Relaxed surfaces of YNO4 (Pcca)

Miller indices refer to the conventional cell with roughly a = 5.5 Å, b = 9.3 Å, c = 5.5 Å. A slab's termination, or an adsorbate's site, needn't be the most stable one. Unless it was free, the lattice is the bulk crystal's, which may come from another functional.

A (010) slab (8 N, 32 O and 8 Y atoms), relaxed in r2SCAN+rVV10:
48
Lattice="5.4489 0 0 0 5.4501 0 0 0 33.4216" pbc="T T F"
O 0 1.363 7.631
O 2.724 4.088 7.631
N 0 1.363 8.821
N 2.724 4.088 8.821
O 4.675 0.591 9.509
O 0.773 2.134 9.509
O 3.498 3.316 9.509
O 1.951 4.859 9.509
Y 2.724 1.363 10.988
Y 0 4.088 10.988
O 1.363 0.057 12.115
O 4.086 2.668 12.115
O 1.362 2.782 12.115
O 4.087 5.393 12.115
Y 0 1.363 13.243
Y 2.724 4.088 13.243
O 3.489 0.586 14.709
O 1.96 2.139 14.709
O 4.684 3.311 14.709
O 0.765 4.864 14.709
N 2.724 1.363 15.391
N 0 4.088 15.391
O 2.724 1.363 16.584
O 0 4.088 16.584
O 0 1.363 16.838
O 2.724 4.088 16.838
N 0 1.363 18.03
N 2.724 4.088 18.03
O 4.684 0.586 18.712
O 0.765 2.139 18.712
O 3.489 3.311 18.712
O 1.96 4.864 18.712
Y 2.724 1.363 20.179
Y 0 4.088 20.179
O 1.362 0.057 21.306
O 4.087 2.668 21.306
O 1.363 2.782 21.306
O 4.086 5.393 21.306
Y 0 1.363 22.434
Y 2.724 4.088 22.434
O 3.498 0.591 23.913
O 1.951 2.134 23.913
O 4.675 3.316 23.913
O 0.773 4.859 23.913
N 2.724 1.363 24.601
N 0 4.088 24.601
O 2.724 1.363 25.79
O 0 4.088 25.79

A (010) slab (12 N, 48 O and 12 Y atoms), relaxed in r2SCAN+rVV10 with the first 28 atoms held:
72
Lattice="5.4489 0 0 0 5.4501 0 0 0 42.6076" pbc="T T F"
O 2.724 1.363 16.586
O 0 4.088 16.586
O 0 1.363 16.836
O 2.724 4.088 16.836
N 0 1.363 18.029
N 2.724 4.088 18.029
O 4.684 0.586 18.711
O 0.765 2.139 18.711
O 3.489 3.311 18.711
O 1.96 4.865 18.711
Y 2.724 1.363 20.176
Y 0 4.088 20.176
O 1.362 0.057 21.304
O 4.087 2.668 21.304
O 1.362 2.782 21.304
O 4.087 5.393 21.304
Y 0 1.363 22.432
Y 2.724 4.088 22.432
O 3.489 0.586 23.897
O 1.96 2.139 23.897
O 4.684 3.311 23.897
O 0.765 4.865 23.897
N 2.724 1.363 24.579
N 0 4.088 24.579
O 2.724 1.363 25.772
O 0 4.088 25.772
O 0 1.363 26.022
O 2.724 4.088 26.022
O 0 1.363 7.631
O 2.724 4.088 7.631
N 0 1.363 8.82
N 2.724 4.088 8.82
O 4.674 0.593 9.509
O 0.775 2.132 9.509
O 3.5 3.318 9.509
O 1.949 4.857 9.509
Y 2.724 1.363 10.988
Y 0 4.088 10.988
O 1.363 0.057 12.116
O 4.086 2.668 12.116
O 1.361 2.782 12.116
O 4.087 5.393 12.116
Y 0 1.363 13.244
Y 2.724 4.088 13.244
O 3.489 0.586 14.711
O 1.96 2.139 14.711
O 4.684 3.311 14.711
O 0.765 4.865 14.711
N 2.724 1.363 15.393
N 0 4.088 15.393
N 0 1.363 27.215
N 2.724 4.088 27.215
O 4.684 0.586 27.896
O 0.765 2.139 27.896
O 3.489 3.311 27.896
O 1.96 4.865 27.896
Y 2.724 1.363 29.364
Y 0 4.088 29.364
O 1.361 0.057 30.492
O 4.087 2.668 30.492
O 1.363 2.782 30.492
O 4.086 5.393 30.492
Y 0 1.363 31.619
Y 2.724 4.088 31.619
O 3.5 0.593 33.098
O 1.949 2.132 33.098
O 4.674 3.318 33.098
O 0.775 4.857 33.098
N 2.724 1.363 33.787
N 0 4.088 33.787
O 2.724 1.363 34.977
O 0 4.088 34.977
